Relaxed point defects in TiO2 (I41/amd)

Each is one defect in a periodic cell, named by the atoms that it adds and removes. Nearby atoms may have rearranged, and its site needn't be the most stable one. Unless it was free, the lattice is the bulk crystal's, which may come from another functional.

One Ti vacancy (O64Ti31, net moment 2 μB), relaxed in r2SCAN:
95
Lattice="7.5558 7.5558 0 -7.5558 7.5558 0 0 -22.6673 9.5834" pbc="T T T"
O 0.087 4.712 0.746
O -3.769 4.714 0.806
O 3.744 4.694 0.793
O -3.803 8.505 0.773
O 0.033 8.466 0.772
O 3.79 8.484 0.783
O 0.023 12.209 0.844
O 0.42 1.376 1.132
Ti 4.03 2.823 1.144
Ti 0.018 -1.185 1.243
Ti -3.642 2.814 1.239
Ti 0.025 6.471 1.154
Ti -3.758 6.595 1.197
Ti 3.796 6.599 1.197
Ti 0.146 10.25 1.192
O 1.331 2.144 1.299
O -1.854 -0.9 1.597
O 1.888 -0.909 1.617
O -5.631 2.802 1.628
O 5.744 2.817 1.559
O -1.876 6.596 1.588
O 1.911 6.604 1.612
O -1.884 2.774 1.65
O 3.601 2.841 2.951
O -0.013 -4.749 3.194
O 0.015 -0.953 3.218
O 3.785 -0.973 3.172
O -3.755 -0.913 3.173
O -3.762 2.857 3.226
O 0.016 6.595 3.185
O 0.125 2.897 3.44
Ti -1.701 2.856 3.474
Ti -1.825 -4.699 3.603
Ti 1.992 -4.695 3.599
Ti 5.698 -0.966 3.566
Ti -5.656 -0.933 3.574
Ti -1.878 -0.91 3.607
Ti 1.918 -0.941 3.609
Ti 1.865 2.867 3.858
O -1.968 -6.603 3.95
O 1.917 -6.609 3.99
O -1.933 -2.836 3.967
O 1.881 -2.827 4.005
O 5.68 -2.833 4
O -1.841 0.97 3.998
O -5.576 -2.791 4.069
O 1.931 0.932 4.057
O -1.907 -8.498 5.546
O -1.929 -4.719 5.536
O 1.895 -8.472 5.598
O 1.913 -4.719 5.585
O 5.687 -4.702 5.63
O 1.894 -0.964 5.611
O -1.893 -0.941 5.564
O -5.648 -4.703 5.697
Ti -1.987 -6.633 5.919
Ti -1.918 -10.406 5.982
Ti -5.689 -6.679 6.028
Ti 1.962 -6.59 5.95
Ti 5.686 -6.545 5.959
Ti -1.866 -2.802 5.998
Ti 1.826 -2.848 6.018
Ti 1.916 -10.291 6.059
O -0.017 -6.629 6.279
O -0.016 -2.85 6.347
O -0.002 -14.188 6.397
O -3.778 -10.38 6.412
O 3.781 -10.368 6.433
O 0 -10.341 6.443
O -3.805 -6.61 6.381
O 3.802 -6.611 6.366
O -1.927 -6.697 7.91
O 1.903 -6.668 7.922
O -1.893 -14.15 7.973
O 1.888 -14.194 7.99
O -5.689 -10.426 7.977
O -1.885 -10.353 8.01
O 5.674 -10.41 7.979
O 1.887 -10.315 8.026
Ti -0.031 -6.597 8.114
Ti -0.027 -14.266 8.385
Ti -3.78 -14.193 8.368
Ti 3.766 -14.173 8.404
Ti -3.809 -10.395 8.369
Ti -0.019 -10.432 8.374
Ti 3.806 -10.416 8.411
O -0.039 -19.964 8.531
Ti -0.013 -18.141 8.507
O -3.74 -16.061 8.804
O -0.027 -16.07 8.756
O 3.752 -16.073 8.803
O -3.782 -12.29 8.758
O 0.032 -12.259 8.794
O 3.796 -12.291 8.795
O -0.008 -8.361 8.994

One O vacancy (O47Ti24), loosely relaxed in r2SCAN:
71
Lattice="0 0 9.5834 -7.5558 7.5558 0 -9.4447 -1.8889 4.7917" pbc="T T T"
Ti -3.806 2.828 1.202
Ti -7.536 6.552 1.219
O -5.687 2.84 1.611
O -9.419 6.759 1.588
O -7.571 2.777 3.205
O -3.787 2.868 3.183
O -11.318 6.581 3.165
O -7.547 6.624 3.202
Ti -5.646 -0.948 3.584
Ti -9.439 2.796 3.647
Ti -5.687 2.841 3.592
Ti -9.432 6.622 3.589
O -9.479 0.881 4.043
O -5.628 0.941 3.999
O -1.928 0.955 4.01
O -13.209 4.718 4.001
O -9.441 4.735 3.976
O -5.685 4.719 4.006
O -5.619 -0.95 5.575
O -13.238 2.831 5.591
O -9.436 2.836 5.6
O -5.715 2.826 5.588
O -9.456 6.623 5.577
Ti -5.675 0.925 5.978
Ti -9.461 0.993 6.014
Ti -1.906 0.968 5.998
Ti -13.203 4.721 5.988
Ti -5.682 4.707 6.003
Ti -9.426 4.765 5.967
O -11.337 0.849 6.39
O -7.575 0.826 6.378
O -3.79 0.963 6.39
O -11.319 4.716 6.398
O -7.562 4.741 6.403
O -15.112 4.844 6.389
O -9.453 0.896 7.994
O -1.907 0.925 7.976
O -5.681 0.96 7.963
O -13.216 4.671 7.97
O -5.679 4.729 7.99
O -9.436 4.766 7.986
Ti -11.349 0.932 8.387
Ti -7.561 0.933 8.373
Ti -3.796 0.947 8.378
Ti -15.098 4.732 8.391
Ti -11.322 4.713 8.386
Ti -7.571 4.76 8.427
O -7.511 -0.957 8.8
O -11.303 2.833 8.798
O -7.571 2.818 8.783
O -3.784 2.834 8.793
O -11.358 6.61 8.785
O -7.528 6.667 8.838
O -7.566 0.927 10.369
O -3.833 0.948 10.363
O -11.343 0.95 10.385
O -15.106 4.714 10.379
O -11.301 4.729 10.378
O -7.578 4.712 10.391
Ti -7.531 -0.969 10.788
Ti -11.321 2.841 10.796
Ti -7.589 2.785 10.766
Ti -11.316 6.623 10.769
O -9.444 -0.947 11.171
O -5.652 -0.946 11.182
O -13.225 2.835 11.195
O -9.445 2.824 11.192
O -7.539 -0.936 12.768
O -11.33 2.813 12.783
Ti -9.443 -0.946 13.127
Ti -13.226 2.83 13.173
